Relaxed surfaces of Mn2NbGa (Fm-3m)

Miller indices refer to the conventional cell with roughly a = 5.9 Å. A slab's termination, or an adsorbate's site, needn't be the most stable one. Unless it was free, the lattice is the bulk crystal's, which may come from another functional.

A (100) slab (4 Ga, 8 Mn and 4 Nb atoms, net moment 22.1 μB), relaxed in r2SCAN with the first 8 atoms held:
16
Lattice="4.2167 0 0 0 4.2167 0 0 0 25.2157" pbc="T T F"
Ga 0 0 10.372
Nb 2.108 2.108 10.372
Mn 2.108 0 11.862
Mn 0 2.108 11.862
Nb 0 0 13.353
Ga 2.108 2.108 13.353
Mn 2.108 0 14.844
Mn 0 2.108 14.844
Nb 0 0 7.041
Ga 2.108 2.108 7.123
Mn 2.108 0 8.655
Mn 0 2.108 8.655
Ga 0 0 16.484
Nb 2.108 2.108 16.514
Mn 2.108 0 18.222
Mn 0 2.108 18.222

A (110) slab (5 Ga, 10 Mn and 5 Nb atoms, net moment 26.2 μB), relaxed in r2SCAN:
20
Lattice="4.2167 0 0 0 5.9633 0 0 0 23.2133" pbc="T T F"
Nb 0 2.982 7.103
Ga 0 0 7.187
Mn 2.108 1.487 7.158
Mn 2.108 4.476 7.158
Mn 0 1.542 9.333
Mn 0 4.421 9.333
Nb 2.108 0 9.367
Ga 2.108 2.982 9.418
Ga 0 0 11.607
Mn 2.108 1.469 11.607
Nb 0 2.982 11.607
Mn 2.108 4.495 11.607
Nb 2.108 0 13.846
Ga 2.108 2.982 13.795
Mn 0 1.542 13.88
Mn 0 4.421 13.88
Ga 0 0 16.027
Mn 2.108 1.487 16.055
Nb 0 2.982 16.111
Mn 2.108 4.476 16.055

A (111) slab (3 Ga, 6 Mn and 3 Nb atoms, net moment 15.4 μB), relaxed in r2SCAN with the first 4 atoms held:
12
Lattice="4.2167 0 0 -2.1083 3.6517 0 0 0 24.2479" pbc="T T F"
Nb 2.108 1.217 10.833
Mn 0 0 11.694
Ga 0 2.434 12.554
Mn 2.108 1.217 13.415
Nb 0 2.434 7.279
Mn 2.108 1.217 8.198
Ga 0 0 8.949
Mn 0 2.434 9.78
Nb 0 0 14.412
Mn 0 2.434 15.423
Ga 2.108 1.217 16.139
Mn 0 0 17.093

A (331) slab (16 Ga, 32 Mn and 16 Nb atoms, net moment 84.7 μB), relaxed in r2SCAN:
64
Lattice="4.2167 0 0 0 18.38 0 0 0 25.7245" pbc="T T F"
Nb 0 3.288 7.267
Mn 2.108 1.531 7.407
Mn 0 10.619 7.468
Ga 0 0.024 7.848
Ga 2.108 9.055 7.876
Mn 0 7.62 8.248
Mn 2.108 16.931 8.163
Nb 2.108 6.137 8.445
Nb 0 15.461 8.454
Mn 2.108 14.018 8.836
Mn 0 4.858 9.061
Ga 2.108 3.42 9.286
Ga 0 12.592 9.283
Mn 2.108 11.157 9.409
Mn 0 2.046 9.475
Nb 2.108 0.514 9.92
Nb 0 9.654 9.944
Mn 2.108 8.102 10.311
Mn 0 17.342 10.276
Ga 2.108 15.949 10.695
Ga 0 6.775 10.821
Mn 2.108 5.343 11.01
Mn 0 14.538 11.001
Nb 2.108 13.041 11.373
Nb 0 3.875 11.451
Mn 2.108 2.416 11.794
Mn 0 11.595 11.841
Ga 0 0.967 12.079
Ga 2.108 10.138 12.086
Mn 2.108 17.919 12.4
Mn 0 8.744 12.522
Nb 0 16.452 12.835
Nb 2.108 7.249 12.89
Mn 2.108 14.957 13.202
Mn 0 5.782 13.324
Ga 2.108 4.354 13.645
Ga 0 13.562 13.639
Mn 0 2.904 13.931
Mn 2.108 12.106 13.884
Nb 2.108 1.446 14.274
Nb 0 10.659 14.351
Mn 2.108 9.163 14.723
Mn 0 18.358 14.715
Ga 2.108 16.926 14.904
Ga 0 7.752 15.03
Mn 2.108 6.358 15.448
Mn 0 15.599 15.413
Nb 0 4.806 15.804
Nb 2.108 14.047 15.781
Mn 2.108 3.275 16.249
Mn 0 12.544 16.315
Ga 0 1.901 16.439
Ga 2.108 11.108 16.441
Mn 2.108 0.463 16.664
Mn 0 9.683 16.889
Nb 2.108 8.24 17.27
Nb 0 17.563 17.28
Mn 2.108 16.081 17.477
Mn 0 6.769 17.562
Ga 0 14.646 17.849
Ga 2.108 5.297 17.876
Mn 0 3.79 18.318
Mn 2.108 13.081 18.256
Nb 2.108 2.032 18.458
